Relaxed structures: Fm-3m PbTe(111) on P63/mmc YSF(0001)

6 cells of PbTe(111) on 8 of YSF(0001), with [1-21] along [2-1-10]; the film is strained by +1.0% and +1.0% in the plane and −1.4% along its normal. The learned potential PET-MAD placed the film on the substrate, for up to three pairs of terminations. DFT then relaxed up to 6 Å on each side of the interface, with the rest of the substrate held and the rest of the film rigid, and the same atoms of each slab alone.

The interface (48 F, 36 Pb, 48 S, 36 Te and 48 Y atoms), relaxed in r2SCAN+rVV10:
216
Lattice="-4.0266 6.9743 0 -12.0799 -6.9743 0 0 0 61.44" pbc="T T F"
F -8.263 -4.506 6.832
F -14.303 -1.019 6.832
F -6.25 -1.019 6.832
F -4.237 2.468 6.832
F -10.31 -3.344 6.904
F -8.297 0.143 6.904
F -0.243 0.143 6.904
F -6.283 3.63 6.904
Y -10.305 -5.683 7.207
Y -8.291 -2.196 7.207
Y -6.278 1.291 7.207
Y -4.265 4.778 7.207
S -10.078 -5.805 9.717
S -8.064 -2.318 9.717
S -6.051 1.169 9.717
S -4.038 4.656 9.717
S -12.053 -2.343 9.776
S -10.04 1.145 9.776
S -1.987 1.145 9.776
S -8.027 4.632 9.776
Y -14.038 -3.523 11.15
Y -12.024 -0.036 11.15
Y -3.971 -0.036 11.15
Y -10.011 3.451 11.15
Y -10.12 -3.457 11.233
Y -8.106 0.03 11.233
Y -0.053 0.03 11.233
Y -6.093 3.517 11.233
S -12.08 -4.65 12.635
S -8.053 -4.65 12.635
S -14.093 -1.162 12.635
S -10.067 -1.162 12.635
S -6.04 -1.162 12.635
S -2.013 -1.162 12.635
S -8.053 2.325 12.635
S -4.027 2.325 12.635
F -10.067 -5.812 15.37
Y -12.08 -4.65 15.37
Y -8.053 -4.65 15.37
F -10.067 -3.487 15.37
F -6.04 -3.487 15.37
F -12.08 -2.325 15.37
F -8.053 -2.325 15.37
F -4.027 -2.325 15.37
Y -14.093 -1.162 15.37
Y -10.067 -1.162 15.37
Y -6.04 -1.162 15.37
Y -2.013 -1.162 15.37
F -12.08 0 15.37
F -8.053 0 15.37
F -4.027 0 15.37
F 0 0 15.37
F -10.067 1.162 15.37
F -6.04 1.162 15.37
F -2.013 1.162 15.37
Y -8.053 2.325 15.37
Y -4.027 2.325 15.37
F -6.04 3.487 15.37
F -2.013 3.487 15.37
F -4.027 4.65 15.37
S -12.08 -4.65 18.105
S -8.053 -4.65 18.105
S -14.093 -1.162 18.105
S -10.067 -1.162 18.105
S -6.04 -1.162 18.105
S -2.013 -1.162 18.105
S -8.053 2.325 18.105
S -4.027 2.325 18.105
Y -10.067 -3.487 19.547
Y -6.04 -3.487 19.547
Y -12.08 0 19.547
Y -8.053 0 19.547
Y -4.027 0 19.547
Y 0 0 19.547
Y -6.04 3.487 19.547
Y -2.013 3.487 19.547
S -10.067 -5.812 20.989
S -12.08 -2.325 20.989
S -8.053 -2.325 20.989
S -4.027 -2.325 20.989
S -10.067 1.162 20.989
S -6.04 1.162 20.989
S -2.013 1.162 20.989
S -4.027 4.65 20.989
Y -10.067 -5.812 23.724
F -12.08 -4.65 23.724
F -8.053 -4.65 23.724
F -10.067 -3.487 23.724
F -6.04 -3.487 23.724
Y -12.08 -2.325 23.724
Y -8.053 -2.325 23.724
Y -4.027 -2.325 23.724
F -14.093 -1.162 23.724
F -10.067 -1.162 23.724
F -6.04 -1.162 23.724
F -2.013 -1.162 23.724
F -12.08 0 23.724
F -8.053 0 23.724
F -4.027 0 23.724
F 0 0 23.724
Y -10.067 1.162 23.724
Y -6.04 1.162 23.724
Y -2.013 1.162 23.724
F -8.053 2.325 23.724
F -4.027 2.325 23.724
F -6.04 3.487 23.724
F -2.013 3.487 23.724
Y -4.027 4.65 23.724
S -8.013 -2.267 26.425
S -12.115 -2.238 26.416
S -4.009 -2.312 26.469
S -14.132 1.06 26.465
S -1.988 1.064 26.49
S -10.132 1.162 26.471
S -6.01 1.171 26.48
S -4.062 4.677 26.494
Y -10.079 -3.504 27.652
Y -2.012 3.451 27.792
Y -12.123 0.042 27.948
Y -8.051 0.099 27.89
Y -10.032 3.492 27.904
Y -4.04 -0.049 27.968
Y -6.087 3.48 27.994
Y -4.04 6.929 28.061
S -12 -4.558 29.271
S -10.138 -1.261 29.274
S -3.967 2.307 29.29
S -8.118 -4.534 29.38
S -14.014 -1.287 29.449
S -6.158 -1.194 29.423
S -8.102 2.345 29.358
S -2.031 -1.164 29.497
Y -8.379 -2.353 30.958
Y -12.197 -2.544 31.205
F -8.09 -0.267 31.596
F -13.656 -4.09 31.758
F -11.913 -0.53 31.804
F -5.822 1.728 31.754
F -10.2 -3.061 31.865
Y -3.578 2.126 31.932
F -3.999 -0.093 32.071
F -4.088 4.158 32.066
F -6.697 -2.352 32.267
Pb -6.316 4.896 32.298
Y -6.162 -0.207 32.629
Pb -14.135 0.056 32.841
Pb -9.9 1.948 32.909
Te -0.945 -0.097 34.256
Te -8.58 -4.783 34.393
Te -12.971 -2.314 34.427
Te -4.715 -2.575 34.603
Te -8.64 -0.14 34.705
Te -4.834 1.991 34.781
Pb -3.541 4.574 36.165
Pb -11.543 -0.187 36.268
Pb -11.512 -4.759 36.418
Pb -3.342 -0.18 36.425
Pb -7.342 -2.529 36.493
Pb -7.458 2.14 36.507
Te -14.196 -0.126 38.138
Te -10.162 -2.534 38.183
Te -2.043 2.21 38.15
Te -6.079 -0.215 38.281
Te -10.167 2.127 38.291
Te -6.057 4.472 38.323
Pb -8.785 -4.83 40.084
Pb -12.811 -2.506 40.084
Pb -4.758 -2.506 40.084
Pb -8.785 -0.181 40.084
Pb -0.731 -0.181 40.084
Pb -4.758 2.144 40.084
Te -11.469 -4.83 41.937
Te -7.442 -2.506 41.937
Te -11.469 -0.181 41.937
Te -3.416 -0.181 41.937
Te -7.442 2.144 41.937
Te -3.416 4.469 41.937
Pb -10.127 -2.506 43.79
Pb -14.154 -0.181 43.79
Pb -6.1 -0.181 43.79
Pb -10.127 2.144 43.79
Pb -2.074 2.144 43.79
Pb -6.1 4.469 43.79
Te -8.785 -4.83 45.644
Te -12.811 -2.506 45.644
Te -4.758 -2.506 45.644
Te -8.785 -0.181 45.644
Te -0.731 -0.181 45.644
Te -4.758 2.144 45.644
Pb -11.469 -4.83 47.497
Pb -7.442 -2.506 47.497
Pb -11.469 -0.181 47.497
Pb -3.416 -0.181 47.497
Pb -7.442 2.144 47.497
Pb -3.416 4.469 47.497
Te -10.127 -2.506 49.35
Te -14.154 -0.181 49.35
Te -6.1 -0.181 49.35
Te -10.127 2.144 49.35
Te -2.074 2.144 49.35
Te -6.1 4.469 49.35
Pb -8.808 -4.788 51.062
Pb -4.782 -2.463 51.062
Pb -0.755 -0.138 51.062
Pb -12.853 -2.434 51.374
Pb -8.826 -0.109 51.374
Pb -4.799 2.216 51.374
Te -11.493 -4.794 53.114
Te -7.467 -2.47 53.114
Te -11.453 -0.212 53.112
Te -3.44 -0.145 53.114
Te -7.426 2.113 53.112
Te -3.399 4.438 53.112
Pb -10.174 -2.43 54.583
Pb -6.147 -0.106 54.583
Pb -2.121 2.219 54.583

The strained slab of Fm-3m PbTe(111) alone (36 Pb and 36 Te atoms), relaxed in r2SCAN+rVV10:
72
Lattice="-4.0266 6.9743 0 -12.0799 -6.9743 0 0 0 35.84" pbc="T T F"
Pb -14.11 -0.269 7.226
Pb -10.083 2.056 7.226
Pb -6.056 4.381 7.226
Te -8.79 -4.834 8.608
Te -4.763 -2.509 8.608
Te -0.737 -0.184 8.608
Te -12.82 -2.505 8.654
Te -8.793 -0.179 8.655
Te -4.766 2.145 8.653
Pb -11.442 -0.242 10.367
Pb -7.414 2.084 10.367
Pb -3.389 4.408 10.367
Pb -11.456 -4.865 10.665
Pb -7.429 -2.54 10.665
Pb -3.403 -0.215 10.665
Te -10.127 -2.519 12.353
Te -14.171 -0.165 12.393
Te -6.1 -0.195 12.353
Te -2.074 2.13 12.353
Te -10.145 2.16 12.393
Te -6.118 4.485 12.393
Pb -8.788 -4.839 14.226
Pb -12.815 -2.514 14.226
Pb -4.761 -2.514 14.226
Pb -8.788 -0.19 14.226
Pb -0.735 -0.19 14.226
Pb -4.761 2.135 14.226
Te -11.472 -4.839 16.079
Te -7.446 -2.514 16.079
Te -11.472 -0.19 16.079
Te -3.419 -0.19 16.079
Te -7.446 2.135 16.079
Te -3.419 4.46 16.079
Pb -10.13 -2.514 17.932
Pb -14.157 -0.19 17.932
Pb -6.104 -0.19 17.932
Pb -10.13 2.135 17.932
Pb -2.077 2.135 17.932
Pb -6.104 4.46 17.932
Te -8.788 -4.839 19.785
Te -12.815 -2.514 19.785
Te -4.761 -2.514 19.785
Te -8.788 -0.19 19.785
Te -0.735 -0.19 19.785
Te -4.761 2.135 19.785
Pb -11.472 -4.839 21.639
Pb -7.446 -2.514 21.639
Pb -11.472 -0.19 21.639
Pb -3.419 -0.19 21.639
Pb -7.446 2.135 21.639
Pb -3.419 4.46 21.639
Te -10.13 -2.514 23.492
Te -14.157 -0.19 23.492
Te -6.104 -0.19 23.492
Te -10.13 2.135 23.492
Te -2.077 2.135 23.492
Te -6.104 4.46 23.492
Pb -8.812 -4.796 25.204
Pb -4.785 -2.471 25.204
Pb -0.758 -0.147 25.204
Pb -12.856 -2.442 25.517
Pb -8.829 -0.118 25.517
Pb -4.803 2.207 25.517
Te -11.497 -4.803 27.256
Te -7.47 -2.478 27.256
Te -11.456 -0.221 27.254
Te -3.443 -0.154 27.256
Te -7.429 2.104 27.254
Te -3.402 4.429 27.254
Pb -10.177 -2.439 28.725
Pb -6.151 -0.114 28.725
Pb -2.124 2.21 28.725
